Relaxed structures from a DFT study of C2H6 adsorbed on bare rutile TiO2(110)

They can include metastable forms and reference structures, such as a clean host or a free molecule. Learned potentials proposed many of the starting structures, and made any amorphous part.

A slab (C2H18O78Ti36), relaxed in r2SCAN+rVV10 with the first 54 atoms held:
134
Lattice="10.9719 0 0 3.3121 10.4601 0 0 0 31" pbc="T T F"
H 0.693 0.504 5
H 3.074 2.247 5
H 5.455 3.991 5
H 7.835 5.734 5
H 10.216 7.477 5
H 12.597 9.221 5
H 6.201 1.511 5.433
O 2.484 1.582 5.391
O 4.865 3.325 5.391
H 8.581 3.255 5.433
H 10.962 4.998 5.433
O 7.245 5.068 5.391
H 2.371 6.741 5.433
O 9.626 6.812 5.391
H 4.751 8.485 5.433
O 12.007 8.555 5.391
H 7.132 10.228 5.433
O 3.415 10.299 5.391
O 6.676 0.872 6.001
O 9.057 2.615 6.001
O 11.438 4.358 6.001
O 2.846 6.102 6.001
O 5.227 7.845 6.001
O 7.608 9.588 6.001
Ti 0 0 7.27
Ti 5.486 0 7.27
O 9.032 0.152 7.27
O 4.321 1.591 7.27
Ti 2.381 1.743 7.27
Ti 7.867 1.743 7.27
O 11.413 1.895 7.27
O 6.701 3.335 7.27
Ti 4.761 3.487 7.27
Ti 10.247 3.487 7.27
O 2.821 3.639 7.27
O 9.082 5.078 7.27
Ti 1.656 5.23 7.27
Ti 7.142 5.23 7.27
O 5.202 5.382 7.27
O 11.463 6.821 7.27
Ti 4.037 6.973 7.27
Ti 9.523 6.973 7.27
O 7.583 7.125 7.27
O 2.871 8.565 7.27
Ti 6.417 8.717 7.27
Ti 11.903 8.717 7.27
O 9.963 8.869 7.27
O 5.252 10.308 7.27
O 6.676 0.872 8.538
O 9.057 2.615 8.538
O 11.438 4.358 8.538
O 2.846 6.102 8.538
O 5.227 7.845 8.538
O 7.608 9.588 8.538
O 2.4 1.731 9.307
O 4.782 3.475 9.307
O 7.162 5.218 9.307
O 9.544 6.963 9.307
O 11.926 8.707 9.31
O 3.329 10.446 9.31
Ti 1.226 0.83 10.47
Ti 3.609 2.576 10.465
Ti 5.992 4.32 10.468
Ti 8.375 6.067 10.465
Ti 10.758 7.81 10.47
Ti 13.133 9.551 10.482
O 8.643 0.694 10.559
O 4.738 1.03 10.56
O 11.024 2.437 10.553
O 7.12 2.774 10.56
O 2.432 4.178 10.55
O 9.502 4.518 10.56
O 4.814 5.923 10.55
O 11.882 6.259 10.563
O 7.196 7.667 10.55
O 3.291 8.003 10.569
O 9.574 9.41 10.553
O 5.672 9.746 10.562
Ti 6.707 0.839 10.685
Ti 9.088 2.584 10.685
Ti 11.469 4.325 10.686
Ti 2.879 6.067 10.685
Ti 5.26 7.811 10.685
Ti 7.64 9.556 10.686
O 2.397 1.738 11.844
O 4.776 3.48 11.845
O 7.157 5.224 11.845
O 9.536 6.965 11.844
O 11.911 8.706 11.847
O 3.335 10.457 11.847
O 6.685 0.862 12.526
O 9.073 2.611 12.527
O 11.458 4.342 12.531
O 2.87 6.073 12.528
O 5.258 7.823 12.527
O 7.628 9.572 12.531
Ti 2.394 1.736 13.638
Ti 4.777 3.476 13.639
Ti 7.16 5.221 13.639
Ti 9.543 6.96 13.639
Ti 11.915 8.717 13.652
Ti 3.334 10.44 13.652
O 9.07 0.106 13.909
O 2.868 8.588 13.904
O 4.31 1.622 13.964
Ti 7.881 1.738 14.004
O 11.464 1.848 13.96
O 6.689 3.364 13.963
Ti 10.267 3.473 14.014
O 2.87 3.589 13.971
O 9.068 5.104 13.964
Ti 1.671 5.221 14.014
O 5.249 5.329 13.97
O 11.447 6.845 13.952
Ti 4.057 6.958 14.005
O 7.629 7.071 13.971
Ti 6.438 8.704 14.014
O 10.004 8.814 13.963
O 5.247 10.339 13.956
Ti 8.812 10.451 14.014
O 6.702 0.855 15.075
O 9.08 2.588 15.076
O 11.454 4.348 15.079
O 2.855 6.109 15.076
O 5.234 7.842 15.076
O 7.624 9.579 15.08
H 10.425 0.318 16.011
H 12.475 8.388 16.009
H 3.656 9.346 16.624
H 11.581 9.819 16.619
C 12.456 9.184 16.767
C 13.753 9.982 16.769
H 10.569 0.06 17.71
H 12.325 8.647 17.707

A slab (C2H18O78Ti36), relaxed in r2SCAN+rVV10 with the first 54 atoms held:
134
Lattice="10.9719 0 0 3.3121 10.4601 0 0 0 31" pbc="T T F"
H 0.693 0.504 5
H 3.074 2.247 5
H 5.455 3.991 5
H 7.835 5.734 5
H 10.216 7.477 5
H 12.597 9.221 5
H 6.201 1.511 5.433
O 2.484 1.582 5.391
O 4.865 3.325 5.391
H 8.581 3.255 5.433
H 10.962 4.998 5.433
O 7.245 5.068 5.391
H 2.371 6.741 5.433
O 9.626 6.812 5.391
H 4.751 8.485 5.433
O 12.007 8.555 5.391
H 7.132 10.228 5.433
O 3.415 10.299 5.391
O 6.676 0.872 6.001
O 9.057 2.615 6.001
O 11.438 4.358 6.001
O 2.846 6.102 6.001
O 5.227 7.845 6.001
O 7.608 9.588 6.001
Ti 0 0 7.27
Ti 5.486 0 7.27
O 9.032 0.152 7.27
O 4.321 1.591 7.27
Ti 2.381 1.743 7.27
Ti 7.867 1.743 7.27
O 11.413 1.895 7.27
O 6.701 3.335 7.27
Ti 4.761 3.487 7.27
Ti 10.247 3.487 7.27
O 2.821 3.639 7.27
O 9.082 5.078 7.27
Ti 1.656 5.23 7.27
Ti 7.142 5.23 7.27
O 5.202 5.382 7.27
O 11.463 6.821 7.27
Ti 4.037 6.973 7.27
Ti 9.523 6.973 7.27
O 7.583 7.125 7.27
O 2.871 8.565 7.27
Ti 6.417 8.717 7.27
Ti 11.903 8.717 7.27
O 9.963 8.869 7.27
O 5.252 10.308 7.27
O 6.676 0.872 8.538
O 9.057 2.615 8.538
O 11.438 4.358 8.538
O 2.846 6.102 8.538
O 5.227 7.845 8.538
O 7.608 9.588 8.538
O 2.4 1.73 9.307
O 4.782 3.475 9.307
O 7.162 5.218 9.307
O 9.544 6.962 9.307
O 11.927 8.707 9.31
O 3.33 10.446 9.31
Ti 1.225 0.832 10.471
Ti 3.608 2.577 10.465
O 2.432 4.178 10.55
Ti 5.99 4.323 10.468
Ti 8.374 6.067 10.465
Ti 10.756 7.812 10.469
Ti 13.133 9.552 10.482
O 8.643 0.693 10.559
O 4.738 1.029 10.561
O 11.024 2.437 10.553
O 7.12 2.774 10.561
O 9.502 4.518 10.561
O 4.814 5.922 10.55
O 11.882 6.259 10.563
O 7.196 7.666 10.55
O 3.291 8.003 10.57
O 9.575 9.41 10.553
O 5.672 9.746 10.564
Ti 6.706 0.841 10.685
Ti 9.088 2.584 10.685
Ti 11.469 4.327 10.686
Ti 2.877 6.068 10.685
Ti 5.26 7.812 10.685
Ti 7.639 9.556 10.686
O 0.02 -0.001 11.848
O 2.398 1.738 11.844
O 4.776 3.479 11.846
O 7.157 5.223 11.846
O 9.535 6.966 11.845
O 11.912 8.704 11.847
O 6.686 0.862 12.527
O 9.075 2.61 12.527
O 11.458 4.341 12.531
O 2.869 6.072 12.527
O 5.258 7.82 12.528
O 7.629 9.57 12.531
Ti 2.4 1.728 13.639
Ti 4.777 3.475 13.64
Ti 7.161 5.22 13.64
Ti 9.539 6.966 13.639
Ti 11.929 8.698 13.651
Ti 3.321 10.457 13.654
O 9.077 0.108 13.911
O 2.862 8.582 13.904
O 4.313 1.62 13.964
Ti 7.881 1.736 14.005
O 11.465 1.848 13.964
O 6.69 3.363 13.963
Ti 10.265 3.479 14.014
O 2.872 3.586 13.972
O 9.069 5.105 13.964
Ti 1.675 5.215 14.014
O 5.251 5.329 13.971
O 11.447 6.844 13.955
Ti 4.058 6.957 14.005
O 7.628 7.071 13.972
Ti 6.434 8.708 14.014
O 10.006 8.813 13.962
O 5.247 10.338 13.95
Ti 8.818 10.445 14.014
O 6.707 0.849 15.076
O 9.078 2.593 15.076
O 11.454 4.348 15.08
O 2.86 6.102 15.076
O 5.229 7.847 15.076
O 7.624 9.578 15.079
H 11.812 9.334 16.023
H 3.499 9.818 15.998
H 10.065 0.657 16.585
H 12.912 8.07 16.66
C 12.569 9.098 16.785
C 13.721 10.095 16.753
H 12.024 9.16 17.727
H 3.306 10.08 17.691

A slab (C2H18O78Ti36), relaxed in r2SCAN+rVV10 with the first 54 atoms held:
134
Lattice="10.9719 0 0 3.3121 10.4601 0 0 0 31" pbc="T T F"
H 0.693 0.504 5
H 3.074 2.247 5
H 5.455 3.991 5
H 7.835 5.734 5
H 10.216 7.477 5
H 12.597 9.221 5
H 6.201 1.511 5.433
O 2.484 1.582 5.391
O 4.865 3.325 5.391
H 8.581 3.255 5.433
H 10.962 4.998 5.433
O 7.245 5.068 5.391
H 2.371 6.741 5.433
O 9.626 6.812 5.391
H 4.751 8.485 5.433
O 12.007 8.555 5.391
H 7.132 10.228 5.433
O 3.415 10.299 5.391
O 6.676 0.872 6.001
O 9.057 2.615 6.001
O 11.438 4.358 6.001
O 2.846 6.102 6.001
O 5.227 7.845 6.001
O 7.608 9.588 6.001
Ti 0 0 7.27
Ti 5.486 0 7.27
O 9.032 0.152 7.27
O 4.321 1.591 7.27
Ti 2.381 1.743 7.27
Ti 7.867 1.743 7.27
O 11.413 1.895 7.27
O 6.701 3.335 7.27
Ti 4.761 3.487 7.27
Ti 10.247 3.487 7.27
O 2.821 3.639 7.27
O 9.082 5.078 7.27
Ti 1.656 5.23 7.27
Ti 7.142 5.23 7.27
O 5.202 5.382 7.27
O 11.463 6.821 7.27
Ti 4.037 6.973 7.27
Ti 9.523 6.973 7.27
O 7.583 7.125 7.27
O 2.871 8.565 7.27
Ti 6.417 8.717 7.27
Ti 11.903 8.717 7.27
O 9.963 8.869 7.27
O 5.252 10.308 7.27
O 6.676 0.872 8.538
O 9.057 2.615 8.538
O 11.438 4.358 8.538
O 2.846 6.102 8.538
O 5.227 7.845 8.538
O 7.608 9.588 8.538
O 2.398 1.729 9.31
O 4.781 3.474 9.307
O 7.163 5.218 9.307
O 9.543 6.961 9.307
O 11.925 8.705 9.307
O 3.335 10.449 9.31
Ti 1.229 0.835 10.482
Ti 3.606 2.576 10.469
Ti 5.989 4.32 10.465
O 4.813 5.921 10.55
Ti 8.371 6.066 10.468
O 7.195 7.665 10.55
Ti 10.755 7.811 10.464
O 9.577 9.409 10.55
Ti 13.137 9.555 10.472
O 8.643 0.693 10.552
O 4.74 1.029 10.563
O 11.024 2.436 10.559
O 7.119 2.773 10.561
O 2.433 4.18 10.552
O 9.501 4.517 10.561
O 11.883 6.261 10.561
O 3.291 8.002 10.564
O 5.671 9.745 10.57
Ti 6.707 0.839 10.686
Ti 9.087 2.583 10.685
Ti 11.468 4.327 10.685
Ti 2.877 6.069 10.686
Ti 5.258 7.811 10.685
Ti 7.64 9.556 10.685
O 2.403 1.74 11.846
O 4.777 3.481 11.845
O 7.156 5.223 11.846
O 9.538 6.967 11.845
O 11.916 8.708 11.844
O 3.32 10.45 11.849
O 6.697 0.854 12.531
O 9.066 2.603 12.527
O 11.454 4.353 12.527
O 2.867 6.083 12.531
O 5.252 7.815 12.528
O 7.639 9.565 12.527
Ti 2.402 1.721 13.65
Ti 4.775 3.477 13.639
Ti 7.158 5.218 13.64
Ti 9.541 6.963 13.639
Ti 11.924 8.702 13.638
Ti 3.324 10.459 13.655
O 11.453 1.848 13.912
O 2.856 8.586 13.95
O 5.25 10.331 13.904
O 9.073 0.095 13.963
O 4.316 1.621 13.956
Ti 7.881 1.733 14.014
O 6.691 3.364 13.964
Ti 10.262 3.48 14.005
O 2.873 3.589 13.962
O 9.07 5.106 13.963
Ti 1.676 5.215 14.015
O 5.252 5.331 13.972
O 11.449 6.846 13.963
Ti 4.053 6.963 14.014
O 7.63 7.071 13.971
Ti 6.439 8.7 14.005
O 10.01 8.813 13.972
Ti 8.819 10.446 14.015
O 6.694 0.86 15.08
O 9.083 2.596 15.076
O 11.46 4.33 15.077
O 2.863 6.091 15.079
O 5.236 7.852 15.076
O 7.616 9.583 15.076
H 1.828 1.991 16.041
H 3.876 10.064 15.99
H 10.608 1.042 16.542
C 0.502 0.407 16.739
H 2.678 0.566 16.712
C 1.798 1.204 16.807
H 1.873 1.748 17.75
H 3.63 10.335 17.674

A slab (C2H18O78Ti36), relaxed in r2SCAN+rVV10 with the first 54 atoms held:
134
Lattice="10.9719 0 0 3.3121 10.4601 0 0 0 31" pbc="T T F"
H 0.693 0.504 5
H 3.074 2.247 5
H 5.455 3.991 5
H 7.835 5.734 5
H 10.216 7.477 5
H 12.597 9.221 5
H 6.201 1.511 5.433
O 2.484 1.582 5.391
O 4.865 3.325 5.391
H 8.581 3.255 5.433
H 10.962 4.998 5.433
O 7.245 5.068 5.391
H 2.371 6.741 5.433
O 9.626 6.812 5.391
H 4.751 8.485 5.433
O 12.007 8.555 5.391
H 7.132 10.228 5.433
O 3.415 10.299 5.391
O 6.676 0.872 6.001
O 9.057 2.615 6.001
O 11.438 4.358 6.001
O 2.846 6.102 6.001
O 5.227 7.845 6.001
O 7.608 9.588 6.001
Ti 0 0 7.27
Ti 5.486 0 7.27
O 9.032 0.152 7.27
O 4.321 1.591 7.27
Ti 2.381 1.743 7.27
Ti 7.867 1.743 7.27
O 11.413 1.895 7.27
O 6.701 3.335 7.27
Ti 4.761 3.487 7.27
Ti 10.247 3.487 7.27
O 2.821 3.639 7.27
O 9.082 5.078 7.27
Ti 1.656 5.23 7.27
Ti 7.142 5.23 7.27
O 5.202 5.382 7.27
O 11.463 6.821 7.27
Ti 4.037 6.973 7.27
Ti 9.523 6.973 7.27
O 7.583 7.125 7.27
O 2.871 8.565 7.27
Ti 6.417 8.717 7.27
Ti 11.903 8.717 7.27
O 9.963 8.869 7.27
O 5.252 10.308 7.27
O 6.676 0.872 8.538
O 9.057 2.615 8.538
O 11.438 4.358 8.538
O 2.846 6.102 8.538
O 5.227 7.845 8.538
O 7.608 9.588 8.538
O 2.402 1.731 9.307
O 4.782 3.474 9.307
O 7.164 5.219 9.307
O 9.546 6.963 9.31
O 11.921 8.702 9.31
O 3.331 10.447 9.307
Ti 1.227 0.834 10.465
O 11.024 2.434 10.55
Ti 3.61 2.578 10.468
Ti 5.994 4.324 10.465
O 4.816 5.923 10.55
Ti 8.376 6.068 10.47
Ti 10.752 7.809 10.482
Ti 13.129 9.548 10.47
O 8.644 0.693 10.552
O 4.739 1.03 10.561
O 7.122 2.775 10.561
O 2.434 4.178 10.55
O 9.502 4.515 10.563
O 11.883 6.259 10.57
O 7.194 7.667 10.553
O 3.291 8.002 10.564
O 9.575 9.41 10.559
O 5.67 9.746 10.561
Ti 6.707 0.841 10.685
Ti 9.088 2.583 10.686
Ti 11.469 4.325 10.685
Ti 2.879 6.069 10.685
Ti 5.258 7.813 10.686
Ti 7.638 9.557 10.685
O 2.395 1.736 11.845
O 4.777 3.48 11.845
O 7.155 5.222 11.844
O 9.532 6.96 11.847
O 11.924 8.716 11.848
O 3.329 10.454 11.844
O 6.694 0.867 12.527
O 9.078 2.597 12.531
O 11.461 4.328 12.527
O 2.877 6.077 12.528
O 5.248 7.827 12.531
O 7.618 9.578 12.527
Ti 2.397 1.731 13.64
Ti 4.78 3.476 13.64
Ti 7.158 5.223 13.639
Ti 3.332 10.445 13.639
Ti 9.549 6.954 13.652
Ti 11.913 8.713 13.653
O 11.454 6.839 13.904
O 10.009 8.825 13.911
O 9.085 0.104 13.964
O 4.309 1.619 13.963
Ti 7.884 1.734 14.014
O 11.463 1.842 13.972
O 6.688 3.361 13.964
Ti 10.266 3.471 14.014
O 2.87 3.585 13.971
O 9.066 5.1 13.956
Ti 1.678 5.213 14.005
O 5.247 5.328 13.972
Ti 4.053 6.964 14.014
O 7.625 7.069 13.961
O 2.867 8.595 13.952
Ti 6.437 8.702 14.014
O 5.244 10.336 13.964
Ti 8.812 10.452 14.004
O 6.697 0.85 15.076
O 9.074 2.604 15.08
O 11.451 4.358 15.076
O 2.849 6.103 15.076
O 5.244 7.834 15.079
O 7.639 9.566 15.076
H 9.415 7.59 16.02
H 12.074 8.075 16.006
H 10.515 6.313 16.634
H 10.98 9.361 16.612
C 10.172 7.34 16.776
C 11.323 8.337 16.765
H 9.626 7.383 17.72
H 11.879 8.306 17.703
